Relaxed structures from a DFT study of MoNBr adsorbed on Mo/N-terminated β-Mo2N(001)

They can include metastable forms and reference structures, such as a clean host or a free molecule. Learned potentials proposed many of the starting structures, and made any amorphous part.

A slab (BrMo73N37), relaxed in rev-vdW-DF2 with the first 72 atoms held:
111
Lattice="12.0037 0 0 -3.0009 9.0027 0 0 0 27.5" pbc="T T F"
Mo 1.511 1.5 6
Mo 7.512 1.5 6
Mo -1.49 4.501 6
Mo 4.511 4.501 6
Mo 1.51 7.502 6
Mo 7.512 7.502 6
N 0.01 0 6.094
N 6.012 0 6.094
N 3.011 3.001 6.094
N 9.013 3.001 6.094
N 0.01 6.002 6.094
N 6.012 6.002 6.094
Mo 4.511 1.5 6.189
Mo 10.513 1.5 6.189
Mo 1.511 4.501 6.189
Mo 7.512 4.501 6.189
Mo -1.49 7.502 6.189
Mo 4.511 7.502 6.189
Mo 3.011 0 7.997
Mo 9.013 0 7.997
Mo 0.01 3.001 7.997
Mo 6.012 3.001 7.997
Mo 3.011 6.002 7.997
Mo 9.013 6.002 7.997
N 1.511 1.5 8.091
N 7.512 1.5 8.091
N -1.49 4.501 8.091
N 4.511 4.501 8.091
N 1.51 7.502 8.091
N 7.512 7.502 8.091
Mo 0.01 0 8.185
Mo 6.012 0 8.185
Mo 3.011 3.001 8.185
Mo 9.013 3.001 8.185
Mo 0.01 6.002 8.185
Mo 6.012 6.002 8.185
Mo 4.511 1.5 9.993
Mo 10.513 1.5 9.993
Mo 1.511 4.501 9.993
Mo 7.512 4.501 9.993
Mo -1.49 7.502 9.993
Mo 4.511 7.502 9.993
N 3.011 0 10.088
N 9.013 0 10.088
N 0.01 3.001 10.088
N 6.012 3.001 10.088
N 3.011 6.002 10.088
N 9.013 6.002 10.088
Mo 1.511 1.5 10.182
Mo 7.512 1.5 10.182
Mo -1.49 4.501 10.182
Mo 4.511 4.501 10.182
Mo 1.51 7.502 10.182
Mo 7.512 7.502 10.182
Mo 0.01 0 11.99
Mo 6.012 0 11.99
Mo 3.011 3.001 11.99
Mo 9.013 3.001 11.99
Mo 0.01 6.002 11.99
Mo 6.012 6.002 11.99
N 4.511 1.5 12.084
N 10.513 1.5 12.084
N 1.511 4.501 12.084
N 7.512 4.501 12.084
N -1.49 7.502 12.084
N 4.511 7.502 12.084
Mo 3.011 0 12.178
Mo 9.013 0 12.178
Mo 0.01 3.001 12.178
Mo 6.012 3.001 12.178
Mo 3.011 6.002 12.178
Mo 9.013 6.002 12.178
N 9.026 2.991 14.049
N 5.999 6.014 14.049
N -2.975 8.984 14.047
N 5.999 0.023 14.052
N 3.013 3.005 14.056
Mo -1.485 4.47 14.122
N 0.014 5.998 14.05
Mo 7.486 7.5 14.125
Mo 1.527 1.488 14.154
Mo 7.527 1.517 14.156
Mo 4.519 4.523 14.159
Mo 7.499 4.49 14.241
Mo -1.435 7.545 14.249
Mo 1.501 7.51 14.155
Mo 4.472 1.472 14.264
Mo 10.513 1.481 14.251
Mo 1.509 4.498 14.259
Mo 4.511 7.524 14.253
Mo 0.002 0.037 16.036
Mo 9.008 0.001 15.978
Mo 0.008 2.993 15.974
Mo 2.966 2.996 16.049
Mo 0.043 6.003 16.043
Mo 3.009 5.999 15.98
Mo 0.003 8.994 15.978
Mo 3.014 8.957 16.041
Mo 5.977 2.976 16.057
Mo 8.911 3.09 16.114
Mo 6.108 5.911 16.115
Mo 9.025 6.005 16.105
N -1.424 4.462 16.249
N 1.518 1.481 16.348
N 7.508 1.454 16.273
N 4.451 4.52 16.273
N 1.501 7.508 16.348
N 7.491 7.561 16.254
Mo 7.556 4.548 17.885
N 8.808 5.791 18.067
Br 5.836 2.834 18.761

A slab (BrMo73N37), relaxed in rev-vdW-DF2 with the first 72 atoms held:
111
Lattice="12.0037 0 0 -3.0009 9.0027 0 0 0 27.5" pbc="T T F"
Mo 1.511 1.5 6
Mo 7.512 1.5 6
Mo -1.49 4.501 6
Mo 4.511 4.501 6
Mo 1.51 7.502 6
Mo 7.512 7.502 6
N 0.01 0 6.094
N 6.012 0 6.094
N 3.011 3.001 6.094
N 9.013 3.001 6.094
N 0.01 6.002 6.094
N 6.012 6.002 6.094
Mo 4.511 1.5 6.189
Mo 10.513 1.5 6.189
Mo 1.511 4.501 6.189
Mo 7.512 4.501 6.189
Mo -1.49 7.502 6.189
Mo 4.511 7.502 6.189
Mo 3.011 0 7.997
Mo 9.013 0 7.997
Mo 0.01 3.001 7.997
Mo 6.012 3.001 7.997
Mo 3.011 6.002 7.997
Mo 9.013 6.002 7.997
N 1.511 1.5 8.091
N 7.512 1.5 8.091
N -1.49 4.501 8.091
N 4.511 4.501 8.091
N 1.51 7.502 8.091
N 7.512 7.502 8.091
Mo 0.01 0 8.185
Mo 6.012 0 8.185
Mo 3.011 3.001 8.185
Mo 9.013 3.001 8.185
Mo 0.01 6.002 8.185
Mo 6.012 6.002 8.185
Mo 4.511 1.5 9.993
Mo 10.513 1.5 9.993
Mo 1.511 4.501 9.993
Mo 7.512 4.501 9.993
Mo -1.49 7.502 9.993
Mo 4.511 7.502 9.993
N 3.011 0 10.088
N 9.013 0 10.088
N 0.01 3.001 10.088
N 6.012 3.001 10.088
N 3.011 6.002 10.088
N 9.013 6.002 10.088
Mo 1.511 1.5 10.182
Mo 7.512 1.5 10.182
Mo -1.49 4.501 10.182
Mo 4.511 4.501 10.182
Mo 1.51 7.502 10.182
Mo 7.512 7.502 10.182
Mo 0.01 0 11.99
Mo 6.012 0 11.99
Mo 3.011 3.001 11.99
Mo 9.013 3.001 11.99
Mo 0.01 6.002 11.99
Mo 6.012 6.002 11.99
N 4.511 1.5 12.084
N 10.513 1.5 12.084
N 1.511 4.501 12.084
N 7.512 4.501 12.084
N -1.49 7.502 12.084
N 4.511 7.502 12.084
Mo 3.011 0 12.178
Mo 9.013 0 12.178
Mo 0.01 3.001 12.178
Mo 6.012 3.001 12.178
Mo 3.011 6.002 12.178
Mo 9.013 6.002 12.178
N 6.019 0.003 14.048
N 3.01 3.001 14.045
N 9.011 3.022 14.022
Mo 1.497 1.515 14.088
Mo 7.531 1.514 14.101
N 0.019 5.997 14.063
N 5.995 6.018 14.057
N -2.987 9.001 14.08
Mo 10.548 1.558 14.231
Mo -1.48 4.463 14.165
Mo 4.491 4.502 14.16
Mo 4.439 7.439 14.228
Mo 1.531 7.492 14.167
Mo 7.534 7.533 14.18
Mo 4.516 1.487 14.259
Mo 1.548 4.533 14.251
Mo 7.502 4.533 14.25
Mo -1.507 7.492 14.268
Mo 3.078 3.036 16.043
Mo 5.997 3.008 15.966
Mo 2.995 5.985 15.981
Mo 6.022 5.98 16.042
Mo 9.009 6.01 15.998
Mo 0.025 8.976 15.965
Mo -0.036 2.864 16.135
Mo 9.085 3.037 16.12
Mo -0.005 6.013 16.055
Mo 2.97 8.982 16.055
Mo 5.953 8.969 16.06
Mo 11.895 0.072 16.15
N 1.653 1.48 16.151
N 7.417 1.546 16.178
N -1.468 4.564 16.334
N 7.515 7.433 16.328
N 4.518 4.545 16.36
N 1.517 7.468 16.357
N -0.373 1.475 17.665
Mo 9.822 1.431 17.877
Br 5.033 8.658 18.663

A slab (BrMo73N37), relaxed in rev-vdW-DF2 with the first 72 atoms held:
111
Lattice="12.0037 0 0 -3.0009 9.0027 0 0 0 27.5" pbc="T T F"
Mo 1.511 1.5 6
Mo 7.512 1.5 6
Mo -1.49 4.501 6
Mo 4.511 4.501 6
Mo 1.51 7.502 6
Mo 7.512 7.502 6
N 0.01 0 6.094
N 6.012 0 6.094
N 3.011 3.001 6.094
N 9.013 3.001 6.094
N 0.01 6.002 6.094
N 6.012 6.002 6.094
Mo 4.511 1.5 6.189
Mo 10.513 1.5 6.189
Mo 1.511 4.501 6.189
Mo 7.512 4.501 6.189
Mo -1.49 7.502 6.189
Mo 4.511 7.502 6.189
Mo 3.011 0 7.997
Mo 9.013 0 7.997
Mo 0.01 3.001 7.997
Mo 6.012 3.001 7.997
Mo 3.011 6.002 7.997
Mo 9.013 6.002 7.997
N 1.511 1.5 8.091
N 7.512 1.5 8.091
N -1.49 4.501 8.091
N 4.511 4.501 8.091
N 1.51 7.502 8.091
N 7.512 7.502 8.091
Mo 0.01 0 8.185
Mo 6.012 0 8.185
Mo 3.011 3.001 8.185
Mo 9.013 3.001 8.185
Mo 0.01 6.002 8.185
Mo 6.012 6.002 8.185
Mo 4.511 1.5 9.993
Mo 10.513 1.5 9.993
Mo 1.511 4.501 9.993
Mo 7.512 4.501 9.993
Mo -1.49 7.502 9.993
Mo 4.511 7.502 9.993
N 3.011 0 10.088
N 9.013 0 10.088
N 0.01 3.001 10.088
N 6.012 3.001 10.088
N 3.011 6.002 10.088
N 9.013 6.002 10.088
Mo 1.511 1.5 10.182
Mo 7.512 1.5 10.182
Mo -1.49 4.501 10.182
Mo 4.511 4.501 10.182
Mo 1.51 7.502 10.182
Mo 7.512 7.502 10.182
Mo 0.01 0 11.99
Mo 6.012 0 11.99
Mo 3.011 3.001 11.99
Mo 9.013 3.001 11.99
Mo 0.01 6.002 11.99
Mo 6.012 6.002 11.99
N 4.511 1.5 12.084
N 10.513 1.5 12.084
N 1.511 4.501 12.084
N 7.512 4.501 12.084
N -1.49 7.502 12.084
N 4.511 7.502 12.084
Mo 3.011 0 12.178
Mo 9.013 0 12.178
Mo 0.01 3.001 12.178
Mo 6.012 3.001 12.178
Mo 3.011 6.002 12.178
Mo 9.013 6.002 12.178
N 5.993 0.012 14.047
N 9.01 3.002 14.026
N 6.001 6.015 14.035
Mo 7.52 1.521 14.123
N 3.009 3.005 14.057
Mo 4.528 4.508 14.142
Mo 10.501 4.486 14.117
N 0.01 6.004 14.051
Mo 7.512 7.48 14.146
N -2.981 8.994 14.053
Mo 1.523 1.489 14.164
Mo 4.463 1.471 14.242
Mo 7.512 4.501 14.242
Mo -1.451 7.542 14.241
Mo 1.5 7.508 14.163
Mo 10.505 1.489 14.251
Mo 1.508 4.507 14.267
Mo 4.5 7.531 14.257
Mo 0.001 0.031 16.044
Mo 3.005 0.004 15.986
Mo 9.006 0.002 15.973
Mo 0.025 3.002 15.967
Mo 0.019 6.021 16.048
Mo 2.992 6.008 15.974
Mo 2.994 8.996 16.041
Mo 2.979 3.003 16.053
Mo 6.117 3.118 16.104
Mo 8.908 5.889 16.102
Mo 5.999 6.019 16.105
N 7.49 1.457 16.249
Mo 8.99 3.019 16.19
N -1.434 4.503 16.236
N 4.454 4.509 16.256
N 1.496 7.52 16.349
N 7.523 7.548 16.268
N 1.515 1.49 16.354
Mo 7.545 4.48 17.95
N 8.777 3.229 18.169
Br 5.819 6.204 18.817

A slab (BrMo73N37), relaxed in rev-vdW-DF2 with the first 72 atoms held:
111
Lattice="12.0037 0 0 -3.0009 9.0027 0 0 0 27.5" pbc="T T F"
Mo 1.511 1.5 6
Mo 7.512 1.5 6
Mo -1.49 4.501 6
Mo 4.511 4.501 6
Mo 1.51 7.502 6
Mo 7.512 7.502 6
N 0.01 0 6.094
N 6.012 0 6.094
N 3.011 3.001 6.094
N 9.013 3.001 6.094
N 0.01 6.002 6.094
N 6.012 6.002 6.094
Mo 4.511 1.5 6.189
Mo 10.513 1.5 6.189
Mo 1.511 4.501 6.189
Mo 7.512 4.501 6.189
Mo -1.49 7.502 6.189
Mo 4.511 7.502 6.189
Mo 3.011 0 7.997
Mo 9.013 0 7.997
Mo 0.01 3.001 7.997
Mo 6.012 3.001 7.997
Mo 3.011 6.002 7.997
Mo 9.013 6.002 7.997
N 1.511 1.5 8.091
N 7.512 1.5 8.091
N -1.49 4.501 8.091
N 4.511 4.501 8.091
N 1.51 7.502 8.091
N 7.512 7.502 8.091
Mo 0.01 0 8.185
Mo 6.012 0 8.185
Mo 3.011 3.001 8.185
Mo 9.013 3.001 8.185
Mo 0.01 6.002 8.185
Mo 6.012 6.002 8.185
Mo 4.511 1.5 9.993
Mo 10.513 1.5 9.993
Mo 1.511 4.501 9.993
Mo 7.512 4.501 9.993
Mo -1.49 7.502 9.993
Mo 4.511 7.502 9.993
N 3.011 0 10.088
N 9.013 0 10.088
N 0.01 3.001 10.088
N 6.012 3.001 10.088
N 3.011 6.002 10.088
N 9.013 6.002 10.088
Mo 1.511 1.5 10.182
Mo 7.512 1.5 10.182
Mo -1.49 4.501 10.182
Mo 4.511 4.501 10.182
Mo 1.51 7.502 10.182
Mo 7.512 7.502 10.182
Mo 0.01 0 11.99
Mo 6.012 0 11.99
Mo 3.011 3.001 11.99
Mo 9.013 3.001 11.99
Mo 0.01 6.002 11.99
Mo 6.012 6.002 11.99
N 4.511 1.5 12.084
N 10.513 1.5 12.084
N 1.511 4.501 12.084
N 7.512 4.501 12.084
N -1.49 7.502 12.084
N 4.511 7.502 12.084
Mo 3.011 0 12.178
Mo 9.013 0 12.178
Mo 0.01 3.001 12.178
Mo 6.012 3.001 12.178
Mo 3.011 6.002 12.178
Mo 9.013 6.002 12.178
N 3.017 3 14.045
N 9.013 2.982 14.027
N 5.999 0.006 14.062
Mo 4.522 4.494 14.092
Mo 10.508 4.477 14.139
N 0.007 5.992 14.052
N 6.005 6.006 14.085
Mo 7.475 7.497 14.139
N -2.968 8.99 14.056
Mo 1.524 1.504 14.165
Mo 7.491 1.538 14.16
Mo 10.532 1.474 14.241
Mo 7.501 4.469 14.235
Mo 1.486 7.523 14.162
Mo -1.42 7.555 14.231
Mo 4.474 1.468 14.254
Mo 1.513 4.501 14.257
Mo 4.52 7.51 14.258
Mo 0.004 0.006 16.044
Mo 3.013 0.009 15.991
Mo 0.006 3.002 15.985
Mo 2.958 2.958 16.043
Mo 0.063 6.003 16.047
Mo 2.985 6.027 15.961
Mo 9.034 6.009 15.999
Mo 6.007 8.981 15.991
Mo 8.99 2.913 16.094
Mo 6.067 3.136 16.131
Mo 3.031 8.991 16.053
N 4.371 4.528 16.154
Mo 6.161 5.932 16.157
N 7.491 1.446 16.332
N -1.419 4.488 16.269
N 7.512 7.574 16.312
N 1.491 1.47 16.353
N 1.497 7.539 16.352
N 6.415 4.522 17.65
Mo 8.237 4.575 17.853
Br 9.423 4.713 19.979

A slab (BrMo73N37), relaxed in rev-vdW-DF2 with the first 72 atoms held:
111
Lattice="12.0037 0 0 -3.0009 9.0027 0 0 0 27.5" pbc="T T F"
Mo 1.511 1.5 6
Mo 7.512 1.5 6
Mo -1.49 4.501 6
Mo 4.511 4.501 6
Mo 1.51 7.502 6
Mo 7.512 7.502 6
N 0.01 0 6.094
N 6.012 0 6.094
N 3.011 3.001 6.094
N 9.013 3.001 6.094
N 0.01 6.002 6.094
N 6.012 6.002 6.094
Mo 4.511 1.5 6.189
Mo 10.513 1.5 6.189
Mo 1.511 4.501 6.189
Mo 7.512 4.501 6.189
Mo -1.49 7.502 6.189
Mo 4.511 7.502 6.189
Mo 3.011 0 7.997
Mo 9.013 0 7.997
Mo 0.01 3.001 7.997
Mo 6.012 3.001 7.997
Mo 3.011 6.002 7.997
Mo 9.013 6.002 7.997
N 1.511 1.5 8.091
N 7.512 1.5 8.091
N -1.49 4.501 8.091
N 4.511 4.501 8.091
N 1.51 7.502 8.091
N 7.512 7.502 8.091
Mo 0.01 0 8.185
Mo 6.012 0 8.185
Mo 3.011 3.001 8.185
Mo 9.013 3.001 8.185
Mo 0.01 6.002 8.185
Mo 6.012 6.002 8.185
Mo 4.511 1.5 9.993
Mo 10.513 1.5 9.993
Mo 1.511 4.501 9.993
Mo 7.512 4.501 9.993
Mo -1.49 7.502 9.993
Mo 4.511 7.502 9.993
N 3.011 0 10.088
N 9.013 0 10.088
N 0.01 3.001 10.088
N 6.012 3.001 10.088
N 3.011 6.002 10.088
N 9.013 6.002 10.088
Mo 1.511 1.5 10.182
Mo 7.512 1.5 10.182
Mo -1.49 4.501 10.182
Mo 4.511 4.501 10.182
Mo 1.51 7.502 10.182
Mo 7.512 7.502 10.182
Mo 0.01 0 11.99
Mo 6.012 0 11.99
Mo 3.011 3.001 11.99
Mo 9.013 3.001 11.99
Mo 0.01 6.002 11.99
Mo 6.012 6.002 11.99
N 4.511 1.5 12.084
N 10.513 1.5 12.084
N 1.511 4.501 12.084
N 7.512 4.501 12.084
N -1.49 7.502 12.084
N 4.511 7.502 12.084
Mo 3.011 0 12.178
Mo 9.013 0 12.178
Mo 0.01 3.001 12.178
Mo 6.012 3.001 12.178
Mo 3.011 6.002 12.178
Mo 9.013 6.002 12.178
N 3.01 2.985 14.047
N 9.013 2.996 14.047
N 6.011 5.994 14.047
N 0.001 0.01 14.068
Mo -1.479 4.49 14.081
Mo 4.511 4.481 14.092
N -0.003 6.012 14.071
N 3.032 8.984 14.057
Mo 1.489 1.548 14.177
Mo 4.546 1.467 14.236
Mo 7.521 1.51 14.17
Mo 1.483 4.47 14.216
Mo 1.479 7.491 14.153
Mo 7.487 7.523 14.161
Mo 4.583 7.555 14.23
Mo 10.492 1.478 14.259
Mo 7.498 4.484 14.26
Mo -1.47 7.522 14.26
Mo 9.012 0.006 15.986
Mo 6.002 2.999 15.977
Mo 8.974 2.954 16.044
Mo 3.009 5.99 16.049
Mo 6.075 6.023 16.044
Mo 8.98 6.027 15.954
Mo 0.005 8.983 15.985
Mo 3.042 8.985 16.045
Mo 3.017 2.883 16.107
Mo 0.045 3.141 16.101
N 10.368 4.541 16.142
Mo 0.147 5.928 16.141
Mo -2.972 8.973 16.06
N 4.591 4.513 16.188
N 1.464 1.451 16.32
N 1.502 7.59 16.314
N 7.502 1.474 16.359
N 7.503 7.546 16.359
N 0.403 4.535 17.653
Mo 2.197 4.574 17.876
Br 3.718 2.646 18.719
